Relaxed structures from a DFT study of interstitial O in amorphous In-Ga-Zn oxide (In:Ga:Zn = 2:1:1)

They can include metastable forms and reference structures, such as a clean host or a free molecule. Learned potentials proposed many of the starting structures, and made any amorphous part.

A periodic cell (Ga18In36O100Zn18), relaxed in r2SCAN:
172
Lattice="13.1053 0 0 0 13.1053 0 0 0 13.1053" pbc="T T T"
O 4.885 11.335 0.041
O 2.151 2.121 0.202
O 2.339 5.454 0.321
O 10.483 6.727 0.435
In 2.785 11.043 0.4
Zn 11.917 11.813 0.435
O 12.343 1.017 0.532
O 8.95 4.332 0.462
In 11.09 4.627 0.508
In 8.559 13.061 0.541
O 6.471 0.468 0.563
Ga 1.055 0.687 0.64
In 4.423 5.567 0.839
In 8.046 6.292 0.842
Ga 9.042 9.756 0.858
O 7.785 8.378 1.022
In 5.745 2.37 1.069
O 1.853 9.344 1.199
In 1.059 6.842 1.358
O 10.319 12.395 1.499
O 4.897 8.682 1.564
O 12.629 5.457 1.716
O 6.234 5.795 1.91
O 8.87 1.517 2.021
In 5.428 12.148 2.002
In 10.945 1.316 2.094
O 12.651 11.216 2.064
In 2.609 2.602 2.24
O 4.355 1.301 2.253
Ga 0.438 9.703 2.328
O 1.551 0.342 2.398
O 10.901 3.438 2.397
O 12.688 8.108 2.369
O 3.543 11.226 2.414
O 9.878 9.567 2.498
O 6.994 10.808 2.495
O 6.88 3.071 2.607
In 8.85 3.828 2.634
O 3.907 4.254 2.558
In 10.686 7.599 2.553
O 2.583 7.081 2.729
O 0.582 2.849 2.776
O 9.201 6.054 2.788
In 6.588 8.769 2.78
In 3.285 9.03 2.888
In 10.903 11.327 3.268
Zn 7.632 1.378 3.543
In 12.579 4.383 3.484
O 6.255 0.102 3.668
Zn 2.267 12.036 3.675
In 5.85 4.498 3.757
Zn 3.114 5.605 3.752
O 11.594 0.47 3.887
O 1.492 9.917 3.914
In 0.472 1.174 4.094
Zn 7.572 11.665 4.142
Ga 4.612 1.202 4.152
O 2.705 2.078 4.376
O 4.785 9.15 4.356
O 6.969 7.669 4.472
O 9.395 11.803 4.612
O 7.874 4.543 4.67
O 10.331 7.846 4.718
O 4.714 5.838 4.826
O 3.869 12.718 4.833
O 8.846 1.832 4.92
In 8.633 6.515 4.891
O 5.423 2.639 5.014
O 1.702 5.048 4.998
O 11.951 10.456 5.002
O 11.552 5.094 5.082
Zn 10.08 0.427 5.25
Ga 5.144 7.562 5.348
Ga 0.358 9.404 5.313
O 1.101 12.642 5.271
Zn 4.693 10.888 5.354
O 0.201 2.722 5.6
Ga 1.995 3.289 5.581
O 0.341 7.554 5.609
Zn 10.345 9.602 5.676
O 6.559 11.083 5.689
O 3.139 7.758 6.087
Ga 1.833 6.491 6.203
In 8.108 3.171 6.309
In 11.525 6.866 6.307
In 11.969 3.832 6.721
In 2.797 12.894 6.685
Zn 4.858 2.546 6.888
O 9.473 6.42 6.905
O 3.513 10.94 6.859
In 12.833 12.158 6.858
O 10.962 0.133 6.987
O 5.813 7.358 7.02
O 0.722 10.219 6.963
O 2.884 2.935 7.089
O 9.298 10.351 7.102
Ga 7.492 10.735 7.138
O 10.021 3.282 7.203
O 11.187 8.636 7.404
O 6.812 2.03 7.548
In 2.564 9.212 7.474
O 1.099 0.407 7.844
O 4.391 0.646 7.83
Zn 5.742 5.678 7.843
Zn 6.256 0.238 7.935
O 7.452 4.643 7.851
O 2.115 5.494 7.856
O 12.323 5.577 7.902
Zn 10.622 1.779 8.177
O 7.713 12.22 8.257
O 4.914 4.003 8.363
O 0.991 7.968 8.353
Ga 8.909 5.579 8.45
Zn 5.501 8.48 8.528
O 7.104 9.542 8.49
In 9.986 12.017 8.496
In 9.392 8.716 8.578
O 12.34 2.804 8.654
Ga 3.048 3.995 8.677
In 12.615 9.363 8.774
O 12.086 11.435 8.792
Ga 0.774 6.264 8.925
Ga 0.713 1.741 9.063
Zn 6.635 3.256 9.097
O 3.82 9.172 9.12
O 8.346 7.143 9.36
Zn 3.42 0.618 9.549
O 9.958 0.773 9.642
O 2.335 2.45 9.667
O 5.548 6.735 9.68
O 9.651 4.679 9.872
O 9.365 10.512 9.895
O 2.464 12.023 9.908
In 11.664 4.501 9.981
O 11.052 8.401 10.11
Ga 3.65 10.655 10.159
In 7.276 10.839 10.222
O 0.476 5.103 10.318
O 11.813 7.072 10.281
O 5.268 11.483 10.273
O 3.362 4.679 10.535
O 0.104 0.923 10.587
O 2.366 7.116 10.582
O 0.561 9.815 10.614
Ga 8.509 1.228 10.733
O 7.573 2.797 10.674
Ga 4.071 6.404 10.738
Ga 7.074 7.224 10.712
In 0.434 11.941 10.665
O 7.452 12.866 10.984
O 4.374 1.243 11.111
O 6.691 8.982 11.24
Ga 1.683 8.601 11.415
Zn 8.506 4.301 11.545
Zn 10.119 10.914 11.605
In 11.493 1.311 11.688
In 3.286 2.899 11.719
Zn 1.58 5.604 11.735
O 11.623 12.126 11.697
O 3.205 9.695 11.806
In 5.555 12.884 11.843
O 11.499 3.512 11.872
O 7.591 5.995 11.914
In 11.587 7.915 12.245
O 9.504 1.259 12.299
O 4.732 6.961 12.358
O 0.528 7.605 12.532
In 5.231 9.024 12.707
O 1.308 12.243 12.743
O 8.459 11.11 12.83
O 4.824 3.675 12.948
O 10.662 9.596 12.923

A periodic cell (Ga18In36O100Zn18), relaxed in HSE06:
172
Lattice="13.1053 0 0 0 13.1053 0 0 0 13.1053" pbc="T T T"
O 4.868 11.352 0.055
O 2.144 2.14 0.227
O 2.377 5.493 0.3
O 8.956 4.348 0.433
In 2.787 11.036 0.414
In 11.092 4.622 0.481
O 10.507 6.709 0.461
Zn 11.92 11.855 0.471
O 6.478 0.461 0.572
O 12.346 1.015 0.553
In 8.568 13.08 0.575
Ga 1.064 0.697 0.667
In 4.447 5.523 0.807
In 8.036 6.292 0.824
Ga 9.019 9.75 0.851
O 7.779 8.365 1.035
In 5.722 2.339 1.082
O 1.846 9.354 1.21
In 1.07 6.838 1.332
O 10.322 12.423 1.534
O 12.696 5.391 1.625
O 4.885 8.692 1.554
O 6.239 5.764 1.879
O 8.885 1.543 2.042
In 5.429 12.119 2.004
In 10.954 1.325 2.124
O 12.626 11.176 2.076
O 4.331 1.301 2.254
In 2.598 2.605 2.269
O 12.662 8.076 2.327
Ga 0.422 9.67 2.338
O 1.528 0.35 2.428
O 10.891 3.452 2.363
O 3.539 11.22 2.421
O 3.902 4.251 2.542
In 10.654 7.615 2.548
O 9.862 9.565 2.483
O 6.97 10.784 2.515
O 6.875 3.072 2.581
In 8.834 3.832 2.569
O 0.587 2.853 2.836
O 9.19 6.043 2.768
O 2.519 7.103 2.762
In 6.568 8.758 2.771
In 3.272 9.025 2.882
In 10.887 11.3 3.269
In 12.559 4.403 3.416
O 6.252 0.101 3.638
Zn 7.618 1.407 3.565
In 5.848 4.478 3.744
Zn 3.119 5.615 3.729
Zn 2.259 12.037 3.68
O 11.603 0.504 3.904
O 1.476 9.895 3.914
In 0.474 1.179 4.139
Ga 4.603 1.189 4.143
Zn 7.558 11.66 4.149
O 4.766 9.124 4.346
O 2.706 2.071 4.389
O 6.97 7.661 4.449
O 9.391 11.803 4.594
O 7.872 4.521 4.651
O 10.313 7.813 4.7
O 4.731 5.842 4.786
O 3.87 12.712 4.835
In 8.617 6.493 4.859
O 8.802 1.778 4.983
O 5.409 2.633 4.985
O 1.744 5.035 5.007
O 11.927 10.383 4.952
O 11.626 5.078 5.062
Zn 10.086 0.409 5.253
Ga 5.153 7.551 5.336
Ga 0.345 9.389 5.312
O 1.096 12.641 5.301
Zn 4.689 10.861 5.358
Ga 2.01 3.284 5.596
O 0.336 7.543 5.643
O 0.242 2.678 5.683
Zn 10.351 9.562 5.7
O 6.554 11.064 5.696
O 3.132 7.741 6.119
Ga 1.836 6.473 6.198
In 8.147 3.193 6.313
In 11.511 6.846 6.286
In 11.988 3.824 6.703
In 2.815 12.878 6.681
O 9.489 6.328 6.834
O 3.469 10.917 6.83
Zn 4.872 2.576 6.876
In 12.866 12.174 6.911
O 10.986 0.114 6.99
O 5.804 7.369 7.011
O 0.695 10.206 6.961
O 2.921 2.958 7.096
O 9.301 10.348 7.116
Ga 7.5 10.743 7.14
O 10.061 3.252 7.181
O 11.166 8.597 7.406
O 6.803 2.074 7.52
In 2.538 9.197 7.479
O 4.395 0.63 7.823
Zn 6.278 0.275 7.886
O 1.14 0.398 7.868
O 7.482 4.657 7.859
O 2.081 5.477 7.863
O 12.293 5.562 7.895
Zn 5.779 5.697 7.859
Zn 10.657 1.758 8.167
O 7.722 12.245 8.219
O 4.923 4.034 8.382
Ga 8.937 5.611 8.433
O 0.976 7.971 8.396
Zn 5.486 8.495 8.514
O 7.081 9.577 8.499
In 9.983 12.032 8.492
In 9.41 8.78 8.629
O 12.365 2.793 8.659
Ga 3.06 4.003 8.684
In 12.608 9.373 8.762
O 12.073 11.431 8.79
Ga 0.721 6.251 8.886
Ga 0.731 1.726 9.08
Zn 6.652 3.27 9.086
O 3.807 9.204 9.102
O 8.359 7.181 9.321
Zn 3.443 0.612 9.55
O 9.949 0.775 9.631
O 2.334 2.462 9.68
O 5.565 6.757 9.684
O 9.688 4.724 9.855
O 9.324 10.581 9.904
O 2.466 12.034 9.943
In 11.673 4.42 9.973
O 11.04 8.553 10.102
Ga 3.639 10.659 10.172
In 7.246 10.865 10.208
O 0.401 5.197 10.345
O 11.687 7.226 10.302
O 5.252 11.482 10.305
O 0.088 0.905 10.586
O 3.355 4.678 10.556
O 2.417 7.135 10.604
O 0.601 9.836 10.585
Ga 8.511 1.217 10.734
O 7.611 2.803 10.652
Ga 4.1 6.396 10.748
Ga 7.096 7.258 10.695
In 0.452 11.938 10.705
O 7.418 12.882 10.96
O 4.361 1.23 11.138
O 6.692 9.001 11.253
Ga 1.689 8.607 11.396
Zn 8.516 4.324 11.51
Zn 10.118 10.912 11.616
In 11.498 1.284 11.711
In 3.286 2.884 11.73
Zn 1.608 5.631 11.708
O 11.641 12.111 11.723
O 3.214 9.694 11.818
O 11.489 3.478 11.866
O 7.639 6.035 11.887
In 5.551 12.882 11.861
O 9.509 1.218 12.293
In 11.592 7.904 12.283
O 4.785 6.936 12.358
O 0.533 7.632 12.525
In 5.215 9.005 12.697
O 1.328 12.256 12.774
O 4.835 3.637 12.942
O 10.607 9.552 12.903
O 8.469 11.143 12.87

A periodic cell (Ga18In36O100Zn18, charge -1, net moment 1 μB), relaxed in r2SCAN:
172
Lattice="13.1053 0 0 0 13.1053 0 0 0 13.1053" pbc="T T T"
O 4.878 11.336 0.104
O 2.144 2.098 0.22
O 2.246 5.439 0.324
O 10.476 6.732 0.322
Zn 11.689 11.435 0.38
In 8.498 12.971 0.45
O 12.341 1.073 0.494
O 8.917 4.309 0.47
In 11.044 4.613 0.468
In 2.808 11.027 0.469
O 6.432 0.468 0.584
Ga 1.016 0.666 0.657
Ga 9.013 9.735 0.741
In 7.991 6.244 0.845
In 4.321 5.599 0.91
O 7.786 8.334 1.031
In 5.757 2.382 1.085
In 1.008 6.878 1.319
O 1.857 9.35 1.266
O 10.247 12.296 1.417
O 4.891 8.688 1.607
O 12.558 5.491 1.681
O 6.181 5.796 1.918
In 10.888 1.244 1.978
O 8.821 1.43 1.954
O 12.585 11.177 2.039
In 5.422 12.161 2.054
In 2.61 2.602 2.245
O 4.358 1.31 2.279
O 10.887 3.385 2.34
O 1.527 0.329 2.412
O 12.699 8.095 2.45
O 9.86 9.561 2.402
Ga 0.42 9.706 2.366
In 10.683 7.6 2.474
O 3.545 11.223 2.483
O 6.889 3.079 2.622
O 3.858 4.277 2.613
O 2.637 7.028 2.63
O 6.961 10.822 2.58
In 8.867 3.794 2.698
O 0.598 2.879 2.785
O 9.218 6.042 2.751
In 6.602 8.783 2.787
In 3.268 9.004 2.93
In 10.838 11.313 3.264
In 12.523 4.379 3.42
Zn 7.646 1.336 3.508
O 6.239 0.121 3.742
Zn 2.256 12.042 3.71
O 11.573 0.467 3.795
In 5.823 4.518 3.751
Zn 3.068 5.636 3.828
O 1.474 9.92 3.946
In 0.434 1.179 4.071
Ga 4.592 1.222 4.181
Zn 7.525 11.652 4.243
O 2.694 2.076 4.388
O 4.754 9.153 4.389
O 6.962 7.681 4.477
O 9.358 11.93 4.574
O 7.837 4.603 4.657
O 10.338 7.85 4.676
O 8.91 2.015 4.773
O 4.71 5.865 4.853
In 8.643 6.546 4.855
O 3.859 12.727 4.866
O 5.389 2.684 5.007
O 11.527 5.065 5.038
O 11.909 10.452 5.009
O 1.691 5.068 5.082
Zn 10.085 0.545 5.171
Ga 0.326 9.399 5.326
O 1.075 12.66 5.274
Ga 5.141 7.586 5.378
Zn 4.669 10.884 5.39
O 0.197 2.681 5.611
Ga 1.977 3.288 5.588
O 0.319 7.552 5.603
Zn 10.349 9.54 5.734
O 6.532 10.987 5.757
O 3.111 7.764 6.113
In 8.124 3.25 6.277
Ga 1.79 6.51 6.311
In 11.521 6.838 6.285
In 11.967 3.823 6.689
In 2.784 12.903 6.703
O 9.495 6.335 6.836
In 12.804 12.168 6.845
O 10.964 0.224 6.906
Zn 4.841 2.623 6.875
O 3.499 10.954 6.907
O 0.716 10.22 6.962
O 2.859 2.948 7.109
O 5.808 7.436 7.059
O 9.252 10.318 7.096
O 10.016 3.294 7.194
Ga 7.455 10.769 7.253
O 11.158 8.582 7.424
O 6.812 2.133 7.486
In 2.559 9.215 7.511
Zn 6.287 0.323 7.829
O 4.42 0.682 7.792
O 12.367 5.548 7.846
O 1.102 0.375 7.875
O 7.451 4.717 7.868
O 2.131 5.527 7.939
Zn 5.733 5.734 7.857
O 7.812 12.42 8.019
Zn 10.628 1.803 8.169
O 0.98 7.926 8.313
O 4.906 4.048 8.36
Ga 8.936 5.629 8.437
In 9.929 12.109 8.377
O 12.354 2.781 8.625
Zn 5.54 8.559 8.583
Ga 3.04 4.019 8.699
In 9.44 8.847 8.701
In 12.627 9.367 8.739
O 7.087 9.68 8.682
O 11.974 11.421 8.686
Ga 0.726 6.25 9.017
Ga 0.738 1.749 9.058
Zn 6.655 3.305 9.076
O 3.81 9.159 9.163
O 8.389 7.205 9.36
Zn 3.502 0.68 9.524
O 10.002 0.81 9.656
O 2.368 2.441 9.672
O 5.536 6.76 9.702
O 9.683 4.745 9.863
O 9.289 10.724 9.861
O 2.597 12.082 9.936
In 11.699 4.433 9.988
O 0.657 4.782 10.245
O 11.084 8.807 10.189
Ga 3.689 10.641 10.209
O 12.261 6.552 10.375
O 5.332 11.383 10.417
O 0.737 9.886 10.465
O 0.145 0.931 10.588
O 7.613 2.818 10.635
O 3.408 4.67 10.572
O 2.299 7.071 10.613
In 7.362 10.792 10.626
Ga 8.525 1.237 10.724
Ga 7.092 7.187 10.702
In 0.617 11.988 10.733
Ga 4.052 6.419 10.754
O 7.409 12.934 10.995
O 4.442 1.301 11.094
Zn 10.693 10.568 11.112
O 6.704 8.882 11.347
Ga 1.671 8.61 11.413
Zn 8.547 4.299 11.523
In 11.497 1.228 11.657
In 3.285 2.881 11.75
Zn 1.618 5.463 11.698
O 11.784 12.033 11.677
O 3.206 9.675 11.849
O 11.443 3.462 11.852
O 7.571 5.95 11.9
In 5.508 12.889 11.877
In 11.535 7.825 12.014
O 9.52 1.197 12.294
O 4.647 6.954 12.402
O 0.459 7.805 12.576
In 5.2 8.996 12.749
O 1.43 12.276 12.748
O 8.164 11.015 12.811
O 10.662 9.624 12.856
O 4.763 3.688 13.025

A periodic cell (Ga18In36O100Zn18, charge -1, net moment 1 μB), relaxed in HSE06:
172
Lattice="13.1053 0 0 0 13.1053 0 0 0 13.1053" pbc="T T T"
O 4.859 11.359 0.126
O 2.131 2.131 0.251
O 2.305 5.502 0.313
O 10.505 6.746 0.32
O 8.931 4.341 0.436
In 11.053 4.633 0.435
Zn 11.643 11.409 0.4
O 12.342 1.103 0.519
In 2.81 11.024 0.489
In 8.508 13.001 0.478
O 6.441 0.465 0.591
Ga 1.014 0.688 0.694
Ga 8.985 9.752 0.733
In 4.375 5.535 0.85
In 7.989 6.263 0.814
O 7.783 8.337 1.04
In 5.722 2.347 1.098
In 1.015 6.884 1.301
O 1.837 9.364 1.267
O 10.242 12.328 1.446
O 12.626 5.431 1.594
O 4.869 8.688 1.597
O 6.201 5.765 1.881
In 10.902 1.258 2.01
O 8.843 1.474 1.965
O 12.56 11.148 2.047
In 5.422 12.133 2.059
O 4.331 1.307 2.282
In 2.595 2.606 2.28
O 10.871 3.411 2.311
O 12.661 8.075 2.396
O 9.844 9.58 2.384
Ga 0.399 9.681 2.378
O 1.498 0.345 2.45
In 10.643 7.636 2.463
O 3.537 11.217 2.497
O 6.879 3.078 2.589
In 8.842 3.807 2.593
O 3.866 4.273 2.578
O 6.935 10.796 2.6
O 9.214 6.05 2.717
O 2.515 7.08 2.72
In 6.576 8.771 2.776
O 0.6 2.885 2.861
In 3.249 9.006 2.93
In 10.832 11.301 3.27
In 12.498 4.401 3.357
Zn 7.637 1.366 3.518
O 6.238 0.117 3.708
In 5.831 4.503 3.738
Zn 2.249 12.053 3.722
O 11.573 0.49 3.814
Zn 3.083 5.638 3.783
O 1.452 9.907 3.947
In 0.426 1.184 4.124
Ga 4.587 1.213 4.175
Zn 7.513 11.642 4.252
O 2.703 2.074 4.4
O 6.965 7.666 4.447
O 4.741 9.129 4.378
O 7.856 4.573 4.62
O 9.357 11.895 4.569
O 10.32 7.825 4.661
O 8.863 1.929 4.849
O 4.728 5.868 4.806
In 8.635 6.522 4.82
O 3.861 12.727 4.875
O 5.384 2.681 4.982
O 11.599 5.057 5.024
O 11.889 10.384 4.97
O 1.74 5.048 5.074
Zn 10.082 0.5 5.195
Ga 0.318 9.39 5.334
O 1.069 12.661 5.311
Ga 5.155 7.574 5.362
Zn 4.664 10.857 5.398
Ga 1.991 3.281 5.603
O 0.326 7.547 5.65
O 0.234 2.642 5.694
Zn 10.346 9.515 5.75
O 6.524 10.974 5.769
O 3.113 7.75 6.147
In 8.156 3.255 6.272
Ga 1.813 6.483 6.278
In 11.513 6.828 6.263
In 11.982 3.817 6.677
In 2.8 12.888 6.71
O 9.503 6.285 6.783
O 10.99 0.198 6.919
Zn 4.855 2.646 6.865
O 3.45 10.928 6.875
In 12.835 12.179 6.907
O 5.808 7.445 7.044
O 0.692 10.206 6.973
O 2.894 2.964 7.116
O 9.244 10.289 7.114
O 10.049 3.268 7.166
Ga 7.457 10.763 7.259
O 11.151 8.547 7.44
O 6.804 2.163 7.464
In 2.53 9.195 7.521
Zn 6.308 0.348 7.799
O 4.424 0.659 7.8
O 12.343 5.54 7.828
O 1.136 0.369 7.905
O 7.471 4.725 7.851
O 2.102 5.514 7.926
Zn 5.762 5.752 7.862
O 7.83 12.43 7.966
Zn 10.659 1.786 8.162
O 4.913 4.077 8.37
Ga 8.95 5.651 8.411
O 0.969 7.942 8.402
In 9.917 12.107 8.372
O 12.367 2.783 8.64
Zn 5.524 8.573 8.561
Ga 3.049 4.029 8.704
In 9.466 8.87 8.73
O 7.053 9.713 8.699
O 11.936 11.394 8.674
In 12.615 9.371 8.756
Ga 0.677 6.226 8.96
Ga 0.743 1.743 9.077
Zn 6.669 3.319 9.059
O 3.801 9.196 9.145
O 8.397 7.23 9.328
Zn 3.51 0.681 9.531
O 9.987 0.802 9.635
O 2.364 2.453 9.682
O 5.555 6.78 9.698
O 9.697 4.763 9.828
O 9.271 10.737 9.869
In 11.693 4.404 9.99
O 2.599 12.086 9.973
O 11.092 8.832 10.204
Ga 3.689 10.647 10.223
O 0.623 4.852 10.264
O 12.194 6.534 10.379
O 0.733 9.915 10.492
O 5.327 11.37 10.468
O 0.132 0.921 10.596
O 7.636 2.817 10.612
O 3.407 4.668 10.583
O 2.373 7.106 10.639
In 7.352 10.802 10.631
Ga 8.524 1.225 10.711
Ga 7.108 7.22 10.685
Ga 4.088 6.407 10.758
In 0.652 12.001 10.809
O 7.375 12.947 10.951
O 4.404 1.274 11.137
Zn 10.705 10.599 11.099
Ga 1.682 8.622 11.397
O 6.717 8.896 11.372
Zn 8.55 4.315 11.481
In 11.504 1.22 11.688
Zn 1.635 5.538 11.687
O 11.806 12.041 11.708
In 3.271 2.872 11.755
O 11.425 3.451 11.845
O 7.617 5.986 11.872
O 3.216 9.68 11.864
In 5.512 12.888 11.893
In 11.539 7.856 12.024
O 9.52 1.164 12.274
O 4.73 6.923 12.392
O 0.467 7.784 12.541
In 5.184 8.976 12.74
O 10.631 9.64 12.847
O 8.153 11.059 12.832
O 1.458 12.305 12.794
O 4.787 3.645 12.996

A periodic cell (Ga18In36O99Zn18), relaxed in r2SCAN:
171
Lattice="13.1053 0 0 0 13.1053 0 0 0 13.1053" pbc="T T T"
O 4.887 11.344 0.117
O 2.136 2.111 0.238
O 2.309 5.504 0.288
O 10.482 6.716 0.34
In 11.083 4.591 0.449
Zn 11.684 11.487 0.41
O 12.345 1.039 0.512
O 8.954 4.322 0.461
In 2.82 11.005 0.477
In 8.507 13.014 0.516
O 6.449 0.489 0.578
Ga 1.028 0.662 0.675
In 8.006 6.265 0.846
Ga 8.947 9.805 0.789
In 4.384 5.567 0.861
O 7.77 8.355 1.044
In 5.734 2.385 1.091
O 1.827 9.314 1.235
In 1.026 6.889 1.296
O 10.246 12.322 1.465
O 12.64 5.433 1.604
O 4.859 8.641 1.603
O 6.209 5.776 1.916
In 10.925 1.263 2.024
O 8.858 1.479 2.009
O 12.591 11.179 2.055
In 5.425 12.159 2.054
O 4.37 1.277 2.284
In 2.611 2.565 2.272
O 10.911 3.409 2.345
O 1.538 0.337 2.431
O 12.643 8.092 2.351
O 9.825 9.596 2.432
Ga 0.406 9.689 2.36
In 10.628 7.645 2.507
O 3.542 11.191 2.49
O 6.892 3.072 2.615
In 8.871 3.793 2.648
O 3.889 4.242 2.566
O 6.964 10.802 2.562
O 2.513 7.049 2.741
O 0.605 2.861 2.842
O 9.217 6.054 2.755
In 6.565 8.77 2.802
In 3.25 8.985 2.937
In 10.859 11.319 3.292
In 12.556 4.412 3.391
Zn 7.647 1.368 3.557
O 6.271 0.103 3.734
Zn 2.277 12.041 3.713
O 11.58 0.454 3.835
In 5.85 4.503 3.762
Zn 3.097 5.59 3.765
O 1.457 9.885 3.936
In 0.442 1.162 4.115
Ga 4.62 1.2 4.19
Zn 7.546 11.631 4.226
O 2.727 2.05 4.401
O 4.754 9.116 4.381
O 6.95 7.64 4.468
O 9.375 11.872 4.62
O 7.869 4.57 4.661
O 10.329 7.857 4.696
O 4.702 5.835 4.844
O 8.907 1.96 4.861
In 8.634 6.529 4.864
O 3.892 12.702 4.869
O 5.428 2.661 5.006
O 1.71 5.016 5.035
O 11.591 5.074 5.043
O 11.926 10.439 5.04
Zn 10.077 0.496 5.208
Ga 0.343 9.383 5.341
O 1.105 12.629 5.279
Ga 5.151 7.553 5.378
Zn 4.701 10.853 5.384
Ga 2.009 3.255 5.601
O 0.33 7.53 5.628
O 0.239 2.635 5.691
Zn 10.342 9.556 5.744
O 6.567 10.906 5.725
O 3.131 7.728 6.14
Ga 1.827 6.468 6.21
In 8.158 3.247 6.316
In 11.51 6.846 6.286
In 11.989 3.822 6.678
In 2.825 12.867 6.711
O 9.503 6.316 6.83
In 12.822 12.135 6.84
O 10.997 0.203 6.924
Zn 4.895 2.601 6.883
O 3.518 10.914 6.886
O 0.737 10.196 6.978
O 2.93 2.93 7.102
O 5.826 7.42 7.057
O 9.271 10.296 7.129
Ga 7.473 10.759 7.239
O 10.056 3.307 7.261
O 6.824 2.136 7.521
O 11.172 8.567 7.462
In 2.575 9.191 7.523
O 4.448 0.656 7.818
O 1.131 0.329 7.867
Zn 6.321 0.321 7.899
O 7.488 4.707 7.897
O 2.074 5.439 7.887
O 12.291 5.554 7.911
Zn 5.774 5.731 7.879
O 7.856 12.42 7.971
Zn 10.672 1.764 8.153
O 4.933 4.053 8.403
O 0.976 7.944 8.373
In 9.94 12.091 8.393
Ga 8.957 5.65 8.452
O 12.425 2.777 8.624
Zn 5.562 8.559 8.572
Ga 3.076 3.985 8.689
In 9.462 8.834 8.731
O 7.085 9.706 8.689
O 11.975 11.407 8.694
In 12.632 9.384 8.764
Ga 0.732 6.234 8.881
Ga 0.771 1.682 9.047
Zn 6.673 3.305 9.107
O 3.837 9.168 9.158
O 8.365 7.22 9.345
Zn 3.537 0.671 9.543
O 10.046 0.809 9.672
O 2.351 2.453 9.674
O 5.556 6.744 9.7
O 9.751 4.889 9.93
O 9.323 10.683 9.883
O 2.616 12.081 9.94
In 11.683 4.29 9.953
Ga 3.714 10.643 10.211
O 11.157 8.682 10.253
O 5.344 11.389 10.435
O 0.151 5.507 10.46
O 0.74 9.909 10.486
O 0.158 0.92 10.592
O 7.689 2.844 10.629
O 3.277 4.693 10.563
O 2.393 7.136 10.598
In 7.375 10.805 10.621
Ga 8.547 1.234 10.727
Ga 7.092 7.199 10.715
Ga 4.08 6.403 10.758
In 0.658 11.994 10.768
O 7.379 12.964 10.88
O 4.426 1.307 11.124
Zn 10.732 10.551 11.118
Ga 1.702 8.632 11.385
O 6.729 8.898 11.357
Zn 8.565 4.324 11.537
In 11.499 1.174 11.668
Zn 1.569 5.633 11.691
O 11.809 12.019 11.69
In 3.261 2.895 11.759
O 11.479 3.401 11.842
O 7.601 5.97 11.91
O 3.226 9.685 11.856
In 5.53 12.898 11.881
In 11.503 7.931 12.161
O 9.519 1.172 12.305
O 4.742 6.932 12.381
O 0.446 7.722 12.468
In 5.224 8.993 12.757
O 8.135 11.081 12.826
O 1.452 12.275 12.772
O 10.616 9.694 12.905
O 4.801 3.683 12.968
